Relaxed structures: Fm-3m Au(111) on R-3m KLaTe2(10-14)

20 cells of Au(111) on 3 of KLaTe2(10-14), with [2-1-1] along [20-2-1]; the film is strained by −3.2% and −3.4% in the plane and +4.4% along its normal. The learned potential PET-MAD placed the film on the substrate, for up to three pairs of terminations. DFT then relaxed up to 6 Å on each side of the interface, with the rest of the substrate held and the rest of the film rigid, and the same atoms of each slab alone.

The interface (Au100K18La18Te36), relaxed in r2SCAN+rVV10:
172
Lattice="0 9.7339 0 -14.0752 0 0 0 0 43.2" pbc="T T F"
Te -14.07 1.091 6.62
Te -9.379 1.091 6.62
Te -4.687 1.091 6.62
K -11.725 8.154 6.768
K -7.033 8.154 6.768
K -2.341 8.154 6.768
Te -9.384 5.429 6.926
Te -4.692 5.429 6.926
Te 0 5.429 6.926
La -11.726 3.167 7.001
La -7.035 3.167 7.001
La -2.343 3.167 7.001
K -9.383 0.673 10.143
K -4.692 0.673 10.143
K 0 0.673 10.143
Te -11.73 3.317 10.122
Te -7.038 3.317 10.122
Te -2.347 3.317 10.122
La -9.383 5.57 10.15
La -4.691 5.57 10.15
La 0.001 5.57 10.15
Te -11.734 7.782 10.288
Te -7.042 7.782 10.288
Te -2.35 7.782 10.288
Te -9.383 5.584 13.397
Te -4.692 5.584 13.397
Te 0 5.584 13.397
K -11.729 2.95 13.532
K -7.038 2.95 13.532
K -2.346 2.95 13.532
La -11.729 7.816 13.532
La -7.038 7.816 13.532
La -2.346 7.816 13.532
Te -9.383 0.315 13.667
Te -4.692 0.315 13.667
Te 0 0.315 13.667
Te -11.729 7.846 16.773
Te -7.038 7.846 16.773
Te -2.346 7.846 16.773
La -9.383 0.344 16.908
La -4.692 0.344 16.908
La 0 0.344 16.908
K -9.383 5.211 16.908
K -4.692 5.211 16.908
K 0 5.211 16.908
Te -11.729 2.576 17.043
Te -7.038 2.576 17.043
Te -2.346 2.576 17.043
Te -14.073 0.383 20.128
Te -9.387 0.382 20.128
Te -4.692 0.373 20.123
La -11.729 2.635 20.273
La -7.037 2.623 20.281
La -2.348 2.624 20.282
K -11.73 7.479 20.274
K -7.042 7.471 20.266
K -2.342 7.472 20.27
Te -4.692 4.849 20.467
Te -9.383 4.85 20.471
Te -0.001 4.851 20.472
Te -11.73 2.587 23.488
Te -7.035 2.558 23.493
Te -2.352 2.562 23.494
K -9.382 9.702 23.576
K -4.694 9.699 23.558
K -0.004 9.704 23.577
La -4.696 4.805 23.744
La -9.378 4.816 23.751
La -0.007 4.815 23.752
Te -11.732 7.098 23.784
Te -7.031 7.07 23.771
Te -2.356 7.071 23.781
Au -11.705 3.544 26.299
Au -11.706 8.425 26.35
Au -7.488 5.957 26.393
Au -1.848 5.958 26.404
Au -7.49 1.1 26.458
Au -1.847 1.101 26.467
Au -6.065 3.52 26.485
Au -3.271 3.521 26.474
Au -6.079 8.413 26.494
Au -3.259 8.414 26.481
Au -13.115 1.107 26.593
Au -10.297 1.107 26.597
Au -4.668 1.1 26.625
Au -8.904 3.521 26.602
Au -0.433 3.521 26.605
Au -13.116 5.974 26.593
Au -10.295 5.974 26.602
Au -8.893 8.412 26.643
Au -0.443 8.412 26.647
Au -4.669 5.971 26.667
Au -11.703 1.919 29.044
Au -7.469 4.355 29.011
Au -1.862 4.354 29.013
Au -4.664 9.187 29.031
Au -8.879 1.907 29.07
Au -6.08 1.911 29.056
Au -3.249 1.912 29.054
Au -0.449 1.907 29.072
Au -13.093 4.334 29.05
Au -10.31 4.333 29.054
Au -4.664 4.327 29.072
Au -11.703 6.781 29.058
Au -8.88 6.765 29.05
Au -6.082 6.778 29.055
Au -3.247 6.778 29.054
Au -0.449 6.764 29.051
Au -13.094 9.199 29.051
Au -10.31 9.199 29.052
Au -7.471 9.217 29.054
Au -1.859 9.216 29.055
Au -11.7 0.293 31.508
Au -8.885 0.293 31.508
Au -6.07 0.293 31.508
Au -3.255 0.293 31.508
Au -0.44 0.293 31.508
Au -13.108 2.727 31.508
Au -10.293 2.727 31.508
Au -7.478 2.727 31.508
Au -4.663 2.727 31.508
Au -1.848 2.727 31.508
Au -11.7 5.16 31.508
Au -8.885 5.16 31.508
Au -6.07 5.16 31.508
Au -3.255 5.16 31.508
Au -0.44 5.16 31.508
Au -13.108 7.593 31.508
Au -10.293 7.593 31.508
Au -7.478 7.593 31.508
Au -4.663 7.593 31.508
Au -1.848 7.593 31.508
Au -13.106 1.101 33.995
Au -10.291 1.101 33.995
Au -7.476 1.101 33.995
Au -4.661 1.101 33.995
Au -1.846 1.101 33.995
Au -11.699 3.534 33.995
Au -8.884 3.534 33.995
Au -6.069 3.534 33.995
Au -3.254 3.534 33.995
Au -0.439 3.534 33.995
Au -13.106 5.968 33.995
Au -10.291 5.968 33.995
Au -7.476 5.968 33.995
Au -4.661 5.968 33.995
Au -1.846 5.968 33.995
Au -11.699 8.401 33.995
Au -8.884 8.401 33.995
Au -6.069 8.401 33.995
Au -3.254 8.401 33.995
Au -0.439 8.401 33.995
Au -11.697 1.915 36.545
Au -8.882 1.915 36.545
Au -6.067 1.915 36.545
Au -3.252 1.915 36.545
Au -0.437 1.915 36.545
Au -13.105 4.349 36.545
Au -10.29 4.349 36.545
Au -7.474 4.349 36.545
Au -4.659 4.349 36.545
Au -1.844 4.349 36.545
Au -11.697 6.782 36.545
Au -8.882 6.782 36.545
Au -6.067 6.782 36.545
Au -3.252 6.782 36.545
Au -0.437 6.782 36.545
Au -13.105 9.216 36.545
Au -10.29 9.216 36.545
Au -7.474 9.216 36.545
Au -4.659 9.216 36.545
Au -1.844 9.216 36.545

The strained slab of Fm-3m Au(111) alone (Au100), relaxed in r2SCAN+rVV10:
100
Lattice="0 9.7339 0 -14.0752 0 0 0 0 24" pbc="T T F"
Au -13.107 1.088 7.047
Au -10.292 1.088 7.045
Au -7.478 1.088 7.048
Au -4.662 1.088 7.048
Au -1.847 1.088 7.048
Au -11.7 3.521 7.047
Au -8.885 3.521 7.047
Au -6.07 3.521 7.048
Au -3.255 3.521 7.047
Au -0.44 3.521 7.048
Au -13.107 5.955 7.048
Au -10.292 5.955 7.047
Au -7.477 5.955 7.049
Au -4.662 5.955 7.047
Au -1.847 5.955 7.048
Au -11.7 8.388 7.047
Au -8.885 8.388 7.048
Au -6.07 8.388 7.048
Au -3.255 8.388 7.048
Au -0.44 8.388 7.048
Au -11.7 1.908 9.564
Au -8.885 1.908 9.565
Au -6.07 1.908 9.565
Au -3.255 1.908 9.565
Au -0.44 1.908 9.565
Au -13.107 4.341 9.565
Au -10.293 4.341 9.565
Au -7.478 4.341 9.565
Au -4.662 4.341 9.565
Au -1.847 4.341 9.565
Au -11.7 6.775 9.565
Au -8.885 6.775 9.565
Au -6.07 6.774 9.565
Au -3.255 6.774 9.565
Au -0.44 6.775 9.565
Au -13.108 9.208 9.565
Au -10.293 9.209 9.565
Au -7.478 9.208 9.565
Au -4.662 9.208 9.565
Au -1.847 9.208 9.565
Au -11.697 0.304 12.01
Au -8.882 0.304 12.01
Au -6.067 0.304 12.01
Au -3.252 0.304 12.01
Au -0.437 0.304 12.01
Au -13.105 2.737 12.01
Au -10.29 2.737 12.01
Au -7.475 2.737 12.01
Au -4.66 2.737 12.01
Au -1.845 2.737 12.01
Au -11.697 5.171 12.01
Au -8.882 5.171 12.01
Au -6.067 5.171 12.01
Au -3.252 5.171 12.01
Au -0.437 5.171 12.01
Au -13.105 7.604 12.01
Au -10.29 7.604 12.01
Au -7.475 7.604 12.01
Au -4.66 7.604 12.01
Au -1.845 7.604 12.01
Au -13.103 1.111 14.497
Au -10.288 1.111 14.497
Au -7.473 1.111 14.497
Au -4.658 1.111 14.497
Au -1.843 1.111 14.497
Au -11.696 3.545 14.497
Au -8.881 3.545 14.497
Au -6.066 3.545 14.497
Au -3.251 3.545 14.497
Au -0.436 3.545 14.497
Au -13.103 5.978 14.497
Au -10.288 5.978 14.497
Au -7.473 5.978 14.497
Au -4.658 5.978 14.497
Au -1.843 5.978 14.497
Au -11.696 8.412 14.497
Au -8.881 8.412 14.497
Au -6.066 8.412 14.497
Au -3.251 8.412 14.497
Au -0.436 8.412 14.497
Au -11.694 1.926 17.048
Au -8.879 1.926 17.048
Au -6.064 1.926 17.048
Au -3.249 1.926 17.048
Au -0.434 1.926 17.048
Au -13.102 4.359 17.048
Au -10.287 4.359 17.048
Au -7.472 4.359 17.048
Au -4.657 4.359 17.048
Au -1.841 4.359 17.048
Au -11.694 6.793 17.048
Au -8.879 6.793 17.048
Au -6.064 6.793 17.048
Au -3.249 6.793 17.048
Au -0.434 6.793 17.048
Au -13.102 9.226 17.048
Au -10.287 9.226 17.048
Au -7.472 9.226 17.048
Au -4.657 9.226 17.048
Au -1.841 9.226 17.048
